Relaxed structures from a DFT study of the intrinsic stacking fault on (111) in a random zinc-blende Ga0.5In0.5As alloy

They can include metastable forms and reference structures, such as a clean host or a free molecule. Learned potentials proposed many of the starting structures, and made any amorphous part.

The alloy (72 As, 36 Ga and 36 In atoms), relaxed in r2SCAN:
144
Lattice="12.4885 -7.2103 0 0 14.4205 0 2.0814 1.2017 20.4214" pbc="T T T"
In 10.334 1.206 0.334
Ga 8.249 -2.389 0.427
In 2.149 1.233 0.43
Ga 6.225 1.219 0.372
In 0.046 4.789 0.424
Ga 4.233 4.796 0.439
Ga 8.246 4.808 0.424
Ga 12.499 4.814 0.448
In 2.106 8.406 0.395
In 10.398 8.389 0.435
In 4.186 12.039 0.399
Ga 6.257 8.343 0.471
As 8.193 -2.318 2.892
As 6.095 1.168 2.867
As 10.386 1.195 2.937
As 4.163 4.76 2.946
As 8.215 4.863 2.885
As 12.624 4.86 2.924
As 6.242 8.261 2.935
As 2.072 8.225 3.009
As 10.566 8.515 3.025
As 4.129 12.114 3.027
As 12.623 -2.477 3.062
As 2.095 1.24 3.079
Ga 6.183 -1.148 3.733
Ga 4.149 2.416 3.775
In 8.241 2.402 3.798
Ga 6.196 5.931 3.797
In 10.406 6.031 3.821
In 4.153 9.584 3.826
In 8.327 9.622 3.789
Ga 2.105 13.294 3.808
Ga 12.558 -4.789 3.896
In 10.42 -1.239 3.862
In 12.51 2.39 3.865
Ga 2.144 5.914 3.873
As 6.28 -1.168 6.202
As 4.184 2.502 6.254
As 6.247 5.83 6.315
As 2.045 13.263 6.275
As 12.354 -4.727 6.373
As 8.468 2.464 6.432
As 2.112 5.956 6.387
As 4.071 9.508 6.447
As 8.398 9.565 6.411
As 10.518 -1.127 6.498
As 12.497 2.285 6.497
As 10.27 6.086 6.463
Ga 12.515 -2.394 7.216
In 2.057 1.3 7.228
Ga 4.173 4.771 7.162
In 12.437 4.815 7.24
Ga 2.063 8.319 7.212
In 6.268 8.3 7.245
In 4.177 12.031 7.195
In 8.344 -2.392 7.271
In 6.278 1.246 7.252
Ga 10.423 1.213 7.275
Ga 8.32 4.784 7.256
Ga 10.389 8.438 7.281
As 12.449 -2.5 9.695
As 10.254 1.236 9.747
As 4.211 4.645 9.657
As 2.091 8.406 9.671
As 8.421 4.726 9.752
As 10.4 8.439 9.798
As 4.279 12.114 9.832
As 8.177 -2.468 9.894
As 6.232 1.173 9.903
As 2.087 1.374 9.878
As 12.432 4.947 9.85
As 6.402 8.395 9.865
Ga 12.449 -4.783 10.604
In 10.348 -1.227 10.648
Ga 8.267 2.399 10.64
In 12.435 2.435 10.589
In 2.112 5.942 10.578
Ga 10.368 6.049 10.569
Ga 6.257 -1.177 10.741
Ga 4.204 2.383 10.672
In 6.267 5.915 10.667
In 4.226 9.614 10.651
Ga 8.361 9.621 10.687
In 2.132 13.315 10.699
As 10.371 6.014 13.021
As 12.376 -4.648 13.072
As 8.203 2.332 13.134
As 6.255 -1.221 13.22
As 4.264 2.335 13.171
As 12.507 2.451 13.196
As 2.175 6.093 13.201
As 8.303 9.715 13.176
As 10.285 -1.208 13.279
As 6.121 5.877 13.29
As 4.315 9.524 13.282
As 2.242 13.316 13.304
In 12.471 7.29 13.944
Ga 10.339 -3.568 13.982
Ga 8.262 0.005 14.032
In 2.125 3.615 14.038
In 8.269 7.206 14.011
Ga 6.262 10.845 14.036
Ga 4.287 0.014 14.055
In 12.465 0.013 14.093
Ga 6.23 3.536 14.068
In 10.321 3.594 14.054
Ga 4.183 7.18 14.091
In 2.182 10.818 14.112
As 10.41 -3.606 16.438
As 4.344 -0.056 16.536
As 8.323 0.13 16.518
As 6.169 10.844 16.522
As 6.235 3.584 16.57
As 8.297 7.03 16.623
As 4.042 7.134 16.558
As 12.5 7.219 16.551
As 12.442 0.194 16.703
As 10.28 3.576 16.703
As 2.195 3.669 16.67
As 2.183 10.767 16.724
In 8.318 -2.359 17.416
In 12.48 -2.323 17.448
In 2.189 1.16 17.418
Ga 6.291 1.239 17.387
Ga 4.234 4.815 17.407
Ga 2.09 8.403 17.432
In 6.199 8.367 17.434
Ga 4.192 12.03 17.417
Ga 10.323 1.24 17.459
Ga 8.254 4.729 17.498
In 12.479 4.794 17.509
In 10.364 8.395 17.467
As 10.249 1.14 19.939
As 6.36 1.261 19.857
As 4.319 4.885 19.887
As 2.075 8.411 19.867
As 4.088 12.086 19.903
As 8.326 4.783 20.002
As 2.122 15.528 20.03
As 12.366 -2.337 20.064
As 12.452 4.963 20.129
As 6.361 8.344 20.063
As 10.309 8.345 20.085
As 8.405 11.894 20.064

The alloy (72 As, 36 Ga and 36 In atoms), relaxed in r2SCAN:
144
Lattice="12.4885 -7.2103 0 0 14.4205 0 -2.0814 1.2017 20.4181" pbc="T T T"
In 10.329 1.2 0.349
In 4.198 -2.376 0.408
Ga 8.238 -2.385 0.432
In 2.157 1.235 0.425
Ga 6.218 1.21 0.373
In 0.038 4.798 0.401
Ga 4.234 4.788 0.438
Ga 6.262 8.346 0.43
In 2.111 8.407 0.416
Ga 0.018 12.027 0.425
Ga 8.236 4.803 0.462
In 10.382 8.404 0.471
As 8.185 -2.311 2.901
As 6.096 1.152 2.868
As 4.173 4.752 2.946
As 8.2 4.865 2.935
As 6.255 8.279 2.88
As 0.163 12.069 2.887
As 4.164 -2.295 3.041
As 10.384 1.181 2.954
As 0.13 4.743 3.032
As 2.095 8.224 3.036
As 10.545 -5.878 3.068
As 2.128 1.242 3.072
In 8.283 -4.776 3.835
Ga 2.125 -1.131 3.784
Ga 6.206 -1.137 3.812
Ga 0.104 2.432 3.849
Ga 4.182 2.413 3.807
In 8.226 2.376 3.813
Ga 6.165 5.992 3.793
In 10.441 6.025 3.774
In 0.025 9.608 3.835
In 4.192 9.592 3.811
In 10.413 -1.262 3.88
Ga 2.148 5.887 3.854
As 2.093 -1.191 6.242
As 6.361 -1.111 6.323
As 0.013 2.498 6.31
As 4.325 2.461 6.301
As 6.11 6.098 6.307
As 2.101 5.819 6.354
As 10.382 6.03 6.396
As 4.248 9.557 6.427
As 10.416 -1.265 6.526
As 8.325 2.276 6.454
As -0.105 9.499 6.453
As 8.164 9.698 6.468
In 4.216 -2.374 7.225
Ga 8.3 -2.377 7.244
Ga 10.37 1.119 7.237
Ga 6.253 1.201 7.205
In 2.145 1.25 7.226
Ga 0.02 4.762 7.213
Ga 4.196 4.775 7.197
In 8.23 4.804 7.206
In 2.106 8.302 7.245
In 10.371 -5.912 7.269
Ga 6.212 8.407 7.292
In 0.018 11.995 7.269
As 8.25 -2.487 9.716
As 6.079 1.224 9.691
As 10.404 1.217 9.69
As 0.047 4.648 9.695
As 4.272 4.716 9.709
As 8.242 4.944 9.824
As 6.225 8.414 9.804
As 10.407 -5.827 9.91
As 2.078 1.177 9.884
As 2.23 8.398 9.866
As 4.023 11.954 9.86
As 0.119 12.11 9.885
In 10.418 -1.258 10.574
Ga 4.112 2.398 10.617
In 8.24 2.438 10.576
Ga 6.194 6.033 10.579
Ga 8.267 9.637 10.606
Ga 2.113 -1.172 10.733
In 6.163 -1.212 10.666
Ga 0.049 2.379 10.683
In 2.126 5.912 10.656
In 10.433 6.1 10.689
In 0.06 9.608 10.679
Ga 4.194 9.623 10.674
As 6.204 6.009 13.028
As 8.205 -4.65 13.074
As 4.045 2.335 13.118
As 10.497 -1.117 13.199
As 0.106 2.331 13.177
As 8.334 2.451 13.186
As 4.138 9.719 13.166
As 2.097 13.203 13.215
As 6.118 -1.202 13.29
As 1.967 5.877 13.282
As 10.56 6.101 13.297
As 0.149 9.52 13.302
In 8.306 7.287 13.946
In 10.45 -3.597 14.031
Ga 4.097 0.014 14.031
In 4.107 7.212 14.014
Ga 2.101 10.847 14.034
Ga 6.172 10.853 13.982
Ga 0.12 0.008 14.05
In 8.304 0.017 14.095
Ga 2.076 3.537 14.062
In 6.156 3.592 14.061
In 10.497 3.607 14.111
Ga 0.022 7.173 14.089
As 6.25 10.81 16.437
As 0.18 -0.057 16.535
As 4.165 0.137 16.513
As 2.014 10.844 16.517
As 2.08 3.586 16.565
As 4.142 7.032 16.626
As -0.117 7.133 16.556
As 8.349 7.215 16.553
As 10.524 -3.539 16.664
As 8.285 0.197 16.706
As 6.122 3.576 16.707
As 10.51 3.563 16.726
In 10.517 -6.043 17.427
In 4.16 -2.352 17.403
In 8.318 -2.324 17.444
Ga 2.129 1.239 17.377
Ga 10.422 1.199 17.432
Ga 0.076 4.815 17.402
In 2.038 8.365 17.431
Ga 0.038 12.029 17.414
Ga 6.164 1.241 17.46
Ga 4.096 4.73 17.501
In 8.316 4.794 17.524
In 6.214 8.389 17.469
As 2.194 1.258 19.844
As 6.082 1.139 19.938
As 10.402 1.216 19.868
As 0.153 4.886 19.881
As -0.064 12.085 19.902
As 4.164 4.777 20.007
As 10.435 8.334 20.041
As 4.241 11.899 20.046
As 8.191 -2.334 20.061
As 8.282 4.961 20.147
As 2.193 8.34 20.058
As 6.153 8.334 20.088

The alloy (72 As, 36 Ga and 36 In atoms), relaxed in r2SCAN:
144
Lattice="12.4885 -7.2103 0 0 14.4205 0 0 -2.4034 20.4184" pbc="T T T"
In 4.192 -2.371 0.406
Ga 8.232 -2.395 0.421
In 2.151 1.229 0.419
Ga 6.22 1.206 0.371
In 10.326 1.198 0.381
In 0.035 4.773 0.415
Ga 8.256 4.799 0.41
In 2.109 8.402 0.39
Ga 0.016 12.035 0.428
In 10.393 -6.029 0.471
Ga 4.239 4.773 0.461
Ga 6.27 8.342 0.455
As 8.175 -2.325 2.885
As 6.093 1.149 2.868
As 8.229 4.861 2.864
As 6.266 8.278 2.912
As 0.146 12.093 2.896
As 4.149 -2.279 3.038
As 10.368 1.193 2.996
As 0.123 4.706 3.048
As 4.178 4.729 2.978
As 2.081 8.226 3.002
As 10.56 -5.898 3.071
As 2.106 1.234 3.064
In 8.321 -4.777 3.847
Ga 2.111 -1.121 3.808
Ga 6.207 -1.141 3.799
Ga 4.159 2.361 3.828
In 8.196 2.416 3.814
Ga 2.132 5.896 3.822
Ga 6.219 5.953 3.75
In 10.414 6.018 3.818
In 0.034 9.631 3.819
In 4.171 9.603 3.773
In 10.402 -1.279 3.851
Ga 0.1 2.398 3.918
As 6.322 5.951 6.243
As 2.07 -1.102 6.281
As 6.397 -1.122 6.302
As 4.181 2.23 6.333
As 1.999 5.891 6.302
As 0.025 2.357 6.414
As 12.466 2.457 6.43
As 4.199 9.639 6.378
As 8.428 -4.718 6.484
As 10.411 -1.336 6.485
As 8.179 2.497 6.455
As 10.251 6.078 6.458
Ga 10.418 -5.985 7.226
In 4.214 -2.311 7.243
Ga 2.093 1.173 7.169
Ga 6.248 1.173 7.237
In 10.333 1.198 7.236
Ga 0 4.725 7.185
In 4.199 4.723 7.185
In 2.095 8.364 7.243
Ga 8.321 -2.381 7.251
Ga 8.264 4.839 7.279
In 12.452 4.924 7.311
In 6.293 8.374 7.263
As 0.022 4.823 9.648
As 10.365 -6.09 9.703
As 8.156 -2.36 9.727
As 2.129 1.045 9.662
As 6.337 1.11 9.737
As 10.33 1.339 9.849
As 4.323 4.806 9.819
As 8.294 4.836 9.798
As 4.155 -2.418 9.898
As 6.112 8.325 9.888
As 2.191 8.484 9.869
As 0.003 12.2 9.941
In 8.261 -4.821 10.643
In 10.348 -1.173 10.573
In 4.191 2.326 10.641
In 0.033 2.357 10.567
Ga 8.271 2.441 10.566
Ga 10.348 6.043 10.61
Ga 2.132 -1.211 10.691
Ga 6.182 -1.202 10.651
In 2.154 5.991 10.675
Ga 6.27 6.01 10.703
Ga 4.185 9.633 10.716
In 0.036 9.699 10.699
As 8.284 2.409 13.019
As 6.124 -1.269 13.139
As 10.283 6.168 13.077
As 2.186 -1.266 13.182
As 10.426 -1.161 13.185
As 0.094 2.495 13.194
As 6.214 6.104 13.186
As 4.177 9.595 13.205
As 8.201 -4.809 13.274
As 4.042 2.278 13.272
As 2.236 5.909 13.297
As 0.157 9.704 13.305
In 10.387 3.682 13.942
Ga 6.179 -3.598 14.029
In 0.039 0.016 14.028
In 6.186 3.597 14.02
Ga 4.179 7.243 14.038
Ga 8.251 7.252 13.98
Ga 2.206 10.826 14.048
In 10.383 -3.594 14.095
Ga 4.153 -0.059 14.064
In 8.247 -0.01 14.052
Ga 2.104 3.569 14.099
In 0.097 7.207 14.111
As 8.326 7.215 16.434
As 6.246 -3.468 16.513
As 10.424 3.611 16.549
As 4.088 7.24 16.523
As 2.262 10.763 16.53
As 4.158 -0.012 16.565
As 6.222 3.427 16.631
As 1.962 3.533 16.568
As 10.362 -3.41 16.706
As 8.204 -0.025 16.701
As 0.115 0.074 16.662
As 0.107 7.162 16.725
In 10.396 -5.93 17.447
Ga 4.211 -2.362 17.373
Ga 2.156 1.213 17.407
Ga 0.006 4.8 17.444
In 4.122 4.76 17.444
Ga 2.115 8.429 17.416
In 6.234 8.464 17.407
In 0.107 11.987 17.409
Ga 8.245 -2.361 17.46
Ga 6.176 1.124 17.5
In 10.404 1.185 17.512
In 8.293 4.794 17.462
As 4.277 -2.346 19.84
As 8.168 -2.469 19.941
As 12.473 -2.407 19.884
As 2.238 1.277 19.886
As 2.013 8.481 19.903
As 6.248 1.166 20.002
As 6.313 8.284 20.05
As 0.032 11.935 20.022
As 10.27 -5.952 20.062
As 10.38 1.343 20.131
As 4.285 4.723 20.076
As 8.239 4.734 20.079

The alloy (72 As, 36 Ga and 36 In atoms), relaxed in r2SCAN:
144
Lattice="12.4885 -7.2103 0 0 14.4205 0 -2.0814 1.2017 20.4185" pbc="T T T"
In 4.195 -2.374 0.386
Ga 8.24 -2.394 0.434
In 2.154 1.238 0.443
Ga 6.209 1.215 0.378
In 10.323 1.197 0.383
In 0.039 4.797 0.403
Ga 8.25 4.798 0.435
In 2.115 8.403 0.382
Ga 0.012 12.025 0.429
Ga 4.239 4.8 0.451
Ga 6.275 8.342 0.465
In 10.403 8.396 0.458
As 8.178 -2.325 2.9
As 6.065 1.166 2.875
As 8.216 4.855 2.897
As 6.264 8.277 2.925
As 0.137 12.076 2.897
As 4.144 -2.284 3.015
As 10.362 1.187 2.996
As 0.121 4.75 3.035
As 4.173 4.778 2.962
As 2.083 8.231 2.995
As 10.57 -5.89 3.054
As 2.105 1.249 3.092
In 8.33 -4.79 3.834
Ga 2.106 -1.133 3.78
Ga 6.191 -1.139 3.774
Ga 4.143 2.44 3.808
In 8.191 2.392 3.818
Ga 2.133 5.914 3.845
Ga 6.212 5.963 3.798
In 10.416 6.03 3.8
In 0.032 9.61 3.823
In 4.166 9.607 3.768
In 10.399 -1.272 3.879
Ga 0.092 2.448 3.88
As 2.068 13.22 6.226
As 6.334 -1.14 6.254
As 0.013 2.546 6.348
As 4.137 2.571 6.291
As 2.004 5.944 6.331
As 6.346 5.948 6.302
As 10.317 6.035 6.427
As -0.021 9.465 6.431
As 4.21 9.589 6.363
As 8.467 -4.871 6.461
As 10.364 -1.254 6.516
As 8.149 2.332 6.452
In 6.318 -3.588 7.242
Ga 8.304 -0.018 7.196
In 0.007 0.067 7.219
In 4.167 0.077 7.168
Ga 2.063 3.626 7.178
Ga 6.174 3.634 7.211
Ga -0.024 7.116 7.165
In 4.179 7.142 7.248
Ga 8.306 7.198 7.229
Ga 10.45 -3.634 7.291
In 10.337 3.548 7.251
In 2.092 10.805 7.263
As 0.041 7.189 9.622
As 8.28 -0.026 9.66
As 2.051 3.493 9.686
As 6.041 3.702 9.708
As 8.211 7.239 9.732
As 10.44 -3.805 9.785
As 4.073 0.085 9.822
As 0.146 0.025 9.851
As 10.427 3.617 9.853
As 4.215 7.298 9.89
As 6.26 10.729 9.868
As 2.25 10.934 9.892
In 10.423 -1.26 10.568
Ga 0.064 2.345 10.64
Ga 4.073 2.423 10.607
In 8.21 2.442 10.573
In 2.088 5.938 10.647
Ga 6.206 6.037 10.576
In 10.417 6.095 10.647
Ga 8.309 9.576 10.599
Ga 2.138 -1.15 10.72
In 6.185 -1.205 10.687
In 0.107 9.598 10.668
Ga 4.21 9.65 10.705
As 6.247 5.989 13.037
As 8.239 -4.677 13.08
As 4.022 2.337 13.119
As 10.497 -1.106 13.202
As 0.113 2.328 13.152
As 8.311 2.449 13.19
As 4.144 9.716 13.197
As 2.104 13.199 13.214
As 6.114 -1.21 13.312
As 1.956 5.888 13.282
As 10.571 6.105 13.268
As 0.173 9.51 13.299
In 10.467 -3.593 14.027
Ga 0.126 0.01 14.038
Ga 4.093 0.015 14.042
In 4.127 7.192 13.996
In 8.33 7.274 13.98
Ga 6.195 10.838 13.981
In 8.298 0.016 14.101
Ga 2.064 3.546 14.06
In 6.139 3.581 14.078
In 10.499 3.602 14.069
Ga 0.02 7.176 14.109
Ga 2.107 10.848 14.053
As 6.259 -3.614 16.438
As 0.179 -0.055 16.522
As 4.161 0.138 16.524
As 2.011 10.849 16.53
As 2.073 3.591 16.563
As 4.146 7.027 16.614
As -0.12 7.138 16.574
As 8.351 7.211 16.58
As 10.53 -3.535 16.663
As 8.279 0.198 16.711
As 6.114 3.573 16.72
As 10.512 3.56 16.694
In 10.525 -6.04 17.422
In 4.166 -2.356 17.407
In 8.323 -2.324 17.446
Ga 2.123 1.243 17.375
Ga 10.413 1.205 17.433
Ga 0.076 4.818 17.414
In 2.049 8.366 17.429
Ga 0.028 12.033 17.407
Ga 6.16 1.24 17.476
Ga 4.089 4.732 17.505
In 8.324 4.778 17.518
In 6.21 8.39 17.474
As 2.189 1.265 19.842
As 10.392 1.216 19.87
As 0.16 4.888 19.894
As -0.07 12.086 19.893
As 6.08 1.137 19.957
As 4.162 4.78 20.009
As -2.037 15.537 20.034
As 8.197 -2.339 20.061
As 8.291 4.946 20.139
As 2.212 8.343 20.058
As 6.161 8.336 20.092
As 4.245 11.889 20.052

The alloy (72 As, 36 Ga and 36 In atoms), relaxed in r2SCAN:
144
Lattice="12.4885 -7.2103 0 0 14.4205 0 0 -2.4034 20.4211" pbc="T T T"
In 4.191 -2.366 0.39
Ga 8.241 -2.394 0.433
In 2.155 1.242 0.445
Ga 6.21 1.219 0.369
In 10.323 1.204 0.365
In 0.032 4.797 0.423
Ga 8.249 4.801 0.426
In 2.105 8.411 0.382
Ga 0.016 12.027 0.424
In 10.399 -6.018 0.459
Ga 4.236 4.8 0.454
Ga 6.274 8.343 0.457
As 8.187 -2.334 2.899
As 6.075 1.166 2.864
As 8.219 4.849 2.886
As 6.265 8.27 2.915
As 0.149 12.071 2.892
As 4.148 -2.281 3.02
As 10.372 1.193 2.976
As 4.172 4.772 2.966
As 2.077 8.243 2.995
As 10.567 -5.891 3.056
As 2.116 1.25 3.099
As 0.115 4.744 3.058
In 8.321 -4.8 3.846
Ga 2.108 -1.129 3.786
Ga 6.205 -1.138 3.757
Ga 4.162 2.435 3.823
In 8.203 2.386 3.807
Ga 2.13 5.929 3.836
Ga 6.215 5.956 3.784
In 10.423 6.021 3.774
In 0.024 9.615 3.843
In 4.173 9.606 3.759
In 10.394 -1.251 3.884
Ga 0.094 2.432 3.894
As 2.062 -1.195 6.234
As 6.349 -1.133 6.232
As 4.17 2.565 6.313
As 6.358 5.941 6.283
As 2.007 5.976 6.316
As 8.168 2.331 6.442
As 0.014 2.529 6.362
As 10.324 6.02 6.396
As 4.221 9.592 6.354
As 8.446 -4.88 6.475
As 10.348 -1.209 6.523
As 12.451 2.27 6.456
Ga 2.081 3.651 7.112
Ga 10.433 -3.598 7.225
Ga 12.465 -0.08 7.193
In 4.184 0.049 7.165
Ga 8.271 0.004 7.244
Ga 6.227 3.643 7.226
In 4.205 7.143 7.23
Ga 8.322 7.164 7.213
In 2.1 10.801 7.248
In 12.476 -7.174 7.258
In 6.307 -3.56 7.252
In 10.321 3.563 7.3
As 2.116 3.592 9.578
As 10.392 -3.638 9.683
As 8.121 0.073 9.735
As 6.286 3.704 9.738
As 8.33 7.094 9.715
As 0.04 7.211 9.662
As 4.124 -0.115 9.816
As 6.159 -3.507 9.88
As 0.025 -0.199 9.899
As 10.302 3.63 9.922
As 4.329 7.309 9.866
As 2.225 10.853 9.877
In 10.336 -1.151 10.54
In 8.275 -4.854 10.636
In 0.039 2.356 10.601
In 4.177 2.377 10.625
Ga 8.244 2.426 10.565
In 2.169 5.995 10.632
Ga 6.297 6.03 10.647
Ga 10.357 5.996 10.637
Ga 2.134 -1.266 10.72
Ga 6.162 -1.182 10.678
In 0.044 9.64 10.652
Ga 4.216 9.651 10.711
As 8.282 2.384 13.029
As 10.294 6.157 13.108
As 2.185 -1.29 13.211
As 6.107 -1.274 13.167
As 10.407 -1.143 13.165
As 0.098 2.508 13.227
As 6.231 6.105 13.154
As 4.182 9.583 13.209
As 8.198 -4.831 13.277
As 4.033 2.298 13.268
As 2.243 5.909 13.271
As 0.165 9.683 13.274
In 10.395 3.658 13.938
Ga 6.18 -3.611 14.037
In 0.046 0.018 14.045
In 6.19 3.6 14.011
Ga 4.191 7.232 14.024
Ga 8.256 7.235 13.997
In 10.37 -3.581 14.078
Ga 4.143 -0.047 14.071
In 8.232 -0.021 14.079
Ga 2.107 3.584 14.112
In 0.095 7.194 14.096
Ga 2.205 10.802 14.056
As 8.326 7.204 16.448
As 6.243 -3.476 16.521
As 10.434 3.602 16.549
As 4.093 7.233 16.511
As 2.26 10.751 16.534
As 4.151 -0.007 16.571
As 6.225 3.428 16.624
As 1.966 3.536 16.577
As 10.355 -3.405 16.694
As 8.2 -0.032 16.722
As 0.117 0.071 16.678
As 0.107 7.157 16.713
In 10.397 -5.924 17.443
Ga 4.206 -2.362 17.37
Ga 2.153 1.217 17.423
Ga 0.003 4.799 17.435
In 4.128 4.763 17.442
Ga 2.117 8.418 17.408
In 6.234 8.456 17.416
In 0.112 11.981 17.423
Ga 8.24 -2.368 17.473
Ga 6.172 1.129 17.503
In 10.406 1.18 17.514
In 8.3 4.781 17.468
As 4.269 -2.335 19.839
As 12.47 -2.394 19.872
As 2.234 1.29 19.904
As 2.014 8.484 19.891
As 8.16 -2.467 19.954
As 6.241 1.18 20.005
As 0.041 11.937 20.038
As 10.276 -5.938 20.059
As 10.374 1.351 20.133
As 4.285 4.742 20.07
As 8.243 4.734 20.087
As 6.319 8.289 20.059

The alloy (72 As, 36 Ga and 36 In atoms), relaxed in r2SCAN:
144
Lattice="12.4885 -7.2103 0 0 14.4205 0 2.0814 1.2017 20.4183" pbc="T T T"
In 4.19 -2.37 0.399
Ga 8.24 -2.396 0.424
In 12.517 -2.417 0.404
In 2.154 1.238 0.446
Ga 6.205 1.218 0.37
In 10.322 1.196 0.357
Ga 8.248 4.798 0.418
Ga 12.507 4.811 0.437
In 2.106 8.405 0.409
Ga 4.236 4.802 0.457
Ga 6.271 8.339 0.466
In 10.403 8.394 0.464
As 8.188 -2.329 2.888
As 6.068 1.17 2.863
As 8.224 4.849 2.877
As 12.642 4.862 2.909
As 6.268 8.268 2.927
As 12.599 -2.462 3.036
As 10.374 1.181 2.966
As 4.176 4.781 2.971
As 2.09 8.239 3.027
As 4.147 12.148 3.03
As 2.112 1.253 3.098
As 10.58 8.528 3.06
Ga 6.209 -1.134 3.754
Ga 4.15 2.444 3.813
In 8.206 2.382 3.783
In 12.507 2.396 3.839
Ga 2.119 5.908 3.849
Ga 6.231 5.95 3.8
In 10.421 6.019 3.782
In 4.187 9.618 3.782
In 8.333 9.625 3.823
Ga 2.11 13.301 3.813
Ga 12.588 -4.76 3.893
In 10.392 -1.262 3.884
As 6.363 -1.136 6.228
As 4.148 2.57 6.299
As 1.977 5.927 6.334
As 6.382 5.922 6.305
As 2.069 13.245 6.267
As 12.505 -4.661 6.362
As 12.422 2.248 6.45
As 8.162 2.312 6.412
As 10.314 6.015 6.404
As 8.467 9.544 6.447
As 4.24 9.605 6.379
As 10.342 -1.237 6.523
In 4.186 7.116 7.141
Ga 12.442 -0.102 7.197
Ga 8.29 0 7.24
In 4.222 0.073 7.163
Ga 2.078 3.611 7.211
Ga 6.214 3.593 7.205
Ga 8.335 7.199 7.237
In 12.453 7.28 7.236
In 2.072 10.788 7.207
Ga 10.436 -3.616 7.261
In 10.291 3.552 7.289
In 6.356 10.865 7.256
As 10.432 -3.716 9.742
As 12.473 -0.033 9.664
As 8.223 0.076 9.738
As 2.102 3.411 9.727
As 6.193 3.505 9.706
As 4.188 7.195 9.746
As 8.366 7.291 9.75
As 4.305 0.029 9.813
As 2.101 10.853 9.818
As 10.202 3.681 9.905
As 12.387 7.246 9.873
As 6.41 10.941 9.885
Ga 12.471 -4.817 10.598
In 10.34 -1.227 10.607
Ga 4.204 2.348 10.619
Ga 8.201 2.394 10.628
In 12.416 2.425 10.611
In 2.086 5.919 10.61
Ga 10.335 6.061 10.605
Ga 8.381 9.635 10.635
Ga 6.301 -1.142 10.695
In 6.273 5.953 10.658
In 4.258 9.632 10.679
In 2.121 13.304 10.685
As 12.397 -4.645 13.076
As 4.261 2.327 13.14
As 8.166 2.316 13.132
As 10.383 6.015 13.061
As 8.313 9.714 13.146
As 6.262 -1.216 13.196
As 12.493 2.447 13.222
As 2.165 6.097 13.233
As 10.266 -1.211 13.253
As 6.135 5.889 13.29
As 4.337 9.521 13.306
As 2.249 13.314 13.298
Ga 10.346 -3.57 13.963
Ga 4.293 0.015 14.042
Ga 8.253 0 14.038
In 2.141 3.614 14.048
In 8.279 7.217 14.027
In 12.488 7.296 13.962
Ga 6.282 10.851 14.029
In 12.443 0.004 14.102
Ga 6.215 3.541 14.059
In 10.294 3.582 14.054
Ga 4.19 7.178 14.1
In 2.185 10.814 14.104
As 10.413 -3.607 16.422
As 4.349 -0.056 16.526
As 8.327 0.131 16.52
As 6.182 10.849 16.515
As 6.231 3.59 16.562
As 8.304 7.041 16.636
As 4.047 7.137 16.569
As 12.516 7.218 16.567
As 12.437 0.193 16.712
As 10.275 3.575 16.704
As 2.207 3.668 16.679
As 2.19 10.77 16.719
In 8.326 -2.358 17.415
In 12.481 -2.33 17.439
In 2.202 1.162 17.431
Ga 6.29 1.242 17.373
Ga 4.239 4.82 17.42
Ga 2.09 8.408 17.432
In 6.202 8.375 17.44
Ga 4.202 12.03 17.411
Ga 10.32 1.242 17.468
Ga 8.25 4.733 17.496
In 12.481 4.785 17.508
In 10.379 8.4 17.469
As 6.348 1.264 19.841
As 10.236 1.137 19.947
As 4.318 4.89 19.901
As 2.069 8.421 19.869
As 4.096 12.082 19.899
As 8.318 4.782 20
As 2.125 15.533 20.042
As 12.354 -2.346 20.054
As 12.455 4.95 20.13
As 6.363 8.347 20.07
As 10.323 8.34 20.088
As 8.399 11.889 20.06
